Relaxed point defects in Ti5Sb3Si (P63/mcm)

Each is one defect in a periodic cell, named by the atoms that it adds and removes. Nearby atoms may have rearranged, and its site needn't be the most stable one. Unless it was free, the lattice is the bulk crystal's, which may come from another functional.

One interstitial O atom (OSb18Si6Ti30), relaxed in r2SCAN with the lattice free:
55
Lattice="8.3036 -0.0326 5.4743 -4.18 7.1061 5.4742 -4.1228 -7.0724 5.4732" pbc="T T T"
Si -0.011 0.013 2.759
Sb -1.61 -2.739 4.093
Ti 1.088 -1.851 4.113
Ti 6.135 -0.061 4.1
Ti -2.2 0.02 4.085
Sb 3.247 0.022 4.105
Ti 1.037 1.879 4.101
Sb -1.674 2.787 4.096
Ti -3.094 5.234 4.085
Ti 4.17 -2.362 5.461
Si -0.027 0.011 5.451
Ti 3.926 2.388 5.519
Ti -0.091 4.727 5.5
Sb -2.537 -4.27 6.805
Sb 1.663 -2.799 6.821
Sb -3.303 0.012 6.828
Ti 2.119 0.005 6.835
Sb 4.992 0.013 6.83
Ti -1.12 1.843 6.843
Sb -2.554 4.311 6.843
Ti -1.088 -1.827 6.857
Sb 1.541 2.81 6.878
Ti -0.166 -4.68 8.156
Ti -4.201 -2.357 8.19
Ti 4.17 -2.402 8.191
Si -0.022 0.018 8.24
Ti -4.151 2.39 8.219
Ti 4.09 2.364 8.237
Ti -0.045 4.751 8.223
Sb 2.903 -4.497 9.565
O 0.847 -3.842 9.581
Sb -1.799 -2.695 9.583
Ti 1.043 -1.871 9.565
Sb -4.985 -0.032 9.571
Sb 3.244 -0.022 9.569
Ti -2.189 0.074 9.586
Ti -6.938 1.815 9.555
Ti 1.061 1.88 9.593
Sb -1.642 2.823 9.581
Sb 2.489 4.299 9.573
Ti 4.143 -2.404 10.929
Si -0.005 0.003 10.919
Ti -4.172 2.404 10.898
Ti 4.131 2.36 10.933
Ti 3.084 -5.276 12.279
Sb 1.633 -2.813 12.32
Ti -1.107 -1.816 12.307
Ti -6.171 0.029 12.313
Ti 2.142 -0.011 12.306
Sb -3.303 0.057 12.322
Ti -1.06 1.851 12.327
Sb 1.66 2.807 12.301
Ti 3.058 5.28 12.293
Si 0.019 0.011 13.701
Si 0.022 0.02 16.362
